Relaxed crystal structures

ZrTi3C4 (R-3m), relaxed in r2SCAN:
{"group": "R-3m", "cell": {"a": 3.138, "c": 30.618}, "sites": [["Zr", "3a", 0, 0, 0], ["Ti", "3b", 0, 0, 0.5], ["Ti", "6c", 0, 0, 0.2472], ["C", "6c", 0, 0, 0.1264], ["C", "6c", 0, 0, 0.3793]]}

ZrBe4C3 (R-3m), relaxed in r2SCAN:
{"group": "R-3m", "cell": {"a": 3.166, "c": 23.32}, "sites": [["Zr", "3a", 0, 0, 0], ["C", "3b", 0, 0, 0.5], ["C", "6c", 0, 0, 0.272], ["Be", "6c", 0, 0, 0.1932], ["Be", "6c", 0, 0, 0.4196]]}

Zr2CH2 (P-3m1), relaxed in r2SCAN:
{"group": "P-3m1", "cell": {"a": 3.356, "c": 5.491}, "sites": [["C", "1a", 0, 0, 0], ["Zr", "2d", "1/3", "2/3", 0.2331], ["H", "2d", "1/3", "2/3", 0.6134]]}

ZrTi4C5 (R-3m), relaxed in r2SCAN:
{"group": "R-3m", "cell": {"a": 3.123, "c": 38.108}, "sites": [["Zr", "3a", 0, 0, 0], ["Ti", "6c", 0, 0, 0.1991], ["Ti", "6c", 0, 0, 0.4027], ["C", "6c", 0, 0, 0.1018], ["C", "6c", 0, 0, 0.2963], ["C", "3b", 0, 0, 0.5]]}

ZrTi4C5 (C2/m), relaxed in r2SCAN:
{"group": "C2/m", "cell": {"a": 10.337, "b": 3.124, "c": 7.649, "beta": 119.43}, "sites": [["Zr", "2a", 0, 0, 0], ["Ti", "4i", 0.1976, 0, 0.7942], ["Ti", "4i", 0.3993, 0, 0.5964], ["C", "2c", 0, 0, 0.5], ["C", "4i", 0.2051, 0, 0.3093], ["C", "4i", 0.3954, 0, 0.1067]]}

ZrTi4C5 (R-3m), relaxed in r2SCAN:
{"group": "R-3m", "cell": {"a": 3.123, "c": 76.206}, "sites": [["Zr", "6c", 0, 0, 0.3518], ["Ti", "6c", 0, 0, 0.0531], ["Ti", "6c", 0, 0, 0.1505], ["Ti", "6c", 0, 0, 0.2478], ["Ti", "6c", 0, 0, 0.4514], ["C", "3a", 0, 0, 0], ["C", "3b", 0, 0, 0.5], ["C", "6c", 0, 0, 0.1018], ["C", "6c", 0, 0, 0.1991], ["C", "6c", 0, 0, 0.2964], ["C", "6c", 0, 0, 0.4027]]}
